Relaxed structures from a DFT study of N on O's site in amorphous In-Ga-Zn oxide (In:Ga:Zn = 1:1:2)

They can include metastable forms and reference structures, such as a clean host or a free molecule. Learned potentials proposed many of the starting structures, and made any amorphous part.

A periodic cell (Ga18In18NO89Zn36, charge -1), relaxed in HSE06:
162
Lattice="12.8108 0 0 0 12.8108 0 0 0 12.8108" pbc="T T T"
O 10.596 0.145 -0.001
Ga 1.471 0.206 0.011
Zn 0.214 4.343 0.173
O 6.725 5.174 0.234
O 11.916 5.94 0.329
Ga 3.217 3.233 0.543
Zn 7.267 7.059 0.531
O 3.821 9.109 0.471
O 8.697 10.317 0.617
O 2.443 1.605 0.666
Zn 1.906 8.544 0.708
In 4.322 11.293 0.711
O 2.009 4.619 0.757
Ga 9.101 12.102 0.761
O 5.052 0.456 0.933
O 12.035 2.672 0.954
Ga 6.782 0.81 1.129
O 4.41 6.018 1.348
Ga 11.429 9.827 1.409
Ga 10.456 3.471 1.526
O 0.536 12.541 1.528
O 7.119 2.592 1.622
In 11.542 0.671 1.956
Ga 2.71 5.801 2.01
O 10.785 8.216 2.015
Zn 4.964 8.496 1.981
O 4.296 3.194 2.081
In 5.911 4.52 2.064
O 6.9 7.984 2.108
O 0.432 9.565 2.08
Zn 3.616 1.006 2.197
Zn 11.514 6.393 2.18
O 1.917 7.422 2.226
Zn 7.583 9.873 2.181
O 5.702 10.473 2.226
O 10.74 11.397 2.202
O 8.011 12.701 2.175
O 9.893 1.968 2.369
O 3.282 11.796 2.469
O 10.344 4.91 2.579
In 1.364 11.239 2.929
In 8.139 1.795 3.425
N 7.073 5.286 3.541
Ga 0.682 8.218 3.532
O 2.526 4.9 3.608
O 12.771 6.421 3.742
Zn 4.828 11.23 3.656
Zn 10.057 8.296 3.794
O 8.723 9.737 3.818
Zn 3.653 3.383 3.945
Zn 8.995 5.07 3.92
O 4.815 8.199 3.911
Zn 9.816 11.403 3.88
O 11.988 0.767 3.986
O 3.029 1.55 4.016
In 6.679 7.227 4.203
O 6.285 0.901 4.328
O 2 9.309 4.411
Ga 0.958 5.063 4.495
O 9.063 0.265 4.71
In 1.04 1.334 4.692
O 0.212 3.395 4.677
O 12.025 8.631 4.726
O 9.807 6.648 4.805
O 1.281 12.046 4.776
O 8.385 3.252 4.991
Ga 3.446 8.333 5.065
Zn 4.505 0.913 5.229
Zn 6.656 4.242 5.19
Zn 10.72 1.032 5.309
O 4.214 11.71 5.343
O 4.779 3.645 5.487
Ga 7.41 0.091 5.559
O 2.915 6.731 5.643
O 10.251 10.695 5.7
O 7.353 8.415 5.76
Ga 8.478 9.88 5.804
O 7.122 11.149 5.845
Zn 4.355 5.548 6.022
In 11.507 6.614 5.955
O 6.204 5.967 6.114
In 2.295 10.906 6.124
Ga 11.692 9.706 6.196
O 0.55 5.503 6.297
Zn 5.382 10.638 6.529
O 3.798 9.396 6.622
O 0.97 1.675 6.702
In 12.432 3.405 6.7
O 10.633 2.079 6.871
Zn 8.673 2.609 6.858
O 0.368 10.389 7
O 7.429 1.106 7.058
O 4.197 1.238 7.12
O 11.125 8.246 7.248
Zn 2.013 6.295 7.322
Zn 6.89 7.332 7.262
Zn 4.225 3.184 7.429
O 11.095 5.136 7.478
O 8.773 9.789 7.744
O 3.523 4.959 7.775
Zn 2.342 1.048 7.877
O 2.311 11.813 8.195
O 8.173 3.865 8.255
Zn 9.368 5.338 8.295
O 5.636 11.299 8.324
In 5.883 0.746 8.415
O 8.482 7.052 8.515
Ga 9.785 8.436 8.501
Zn 3.896 8.664 8.471
Zn 11.301 1.421 8.619
Ga 0.498 11.347 8.559
O 12.531 3.049 8.728
O 2.28 7.616 8.657
O 5.544 7.628 8.679
O 5.445 2.798 8.975
O 12.006 12.518 8.995
Zn 4.494 5.946 9.097
In 7.686 10.883 9.066
Zn 3.969 11.547 9.442
O 2.534 2.072 9.48
Ga 6.865 3.776 9.548
In 12.119 4.879 9.574
O 7.428 12.804 9.688
O 6.175 5.391 10.132
O 4.717 0.35 10.247
Zn 0.899 2.326 10.241
O 10.139 5.105 10.211
O 0.119 6.617 10.179
In 7.132 7.33 10.208
O 10.511 8.481 10.168
O 3.727 9.7 10.204
O 0.327 10.43 10.164
O 10.384 1.68 10.381
Ga 1.874 7.094 10.381
O 7.596 9.33 10.384
Zn 4.136 2.238 10.489
O 9.621 11.373 10.589
Zn 9.506 3.34 10.664
O 3.387 6.174 10.745
Zn 8.937 0.456 10.817
O 7.653 2.893 10.937
Zn 12.317 8.612 10.852
Zn 2.005 10.221 11.127
In 11.62 11.8 11.063
O 12.68 3.603 11.248
Zn 6.217 12.466 11.288
O 0.263 0.615 11.486
Ga 4.856 9.175 11.641
In 9.31 9.492 11.622
O 1.395 8.401 11.674
O 5.774 7.606 11.849
O 4.317 3.516 11.936
Zn 11.61 1.932 11.968
In 4.867 5.589 12.046
O 8.657 7.299 12.004
O 5.62 10.785 11.983
In 10.178 5.948 12.127
O 7.735 0.262 12.424
O 11.451 9.917 12.369
O 2.519 11.589 12.353
Zn 7.671 3.497 12.747
O 9.606 3.961 12.728
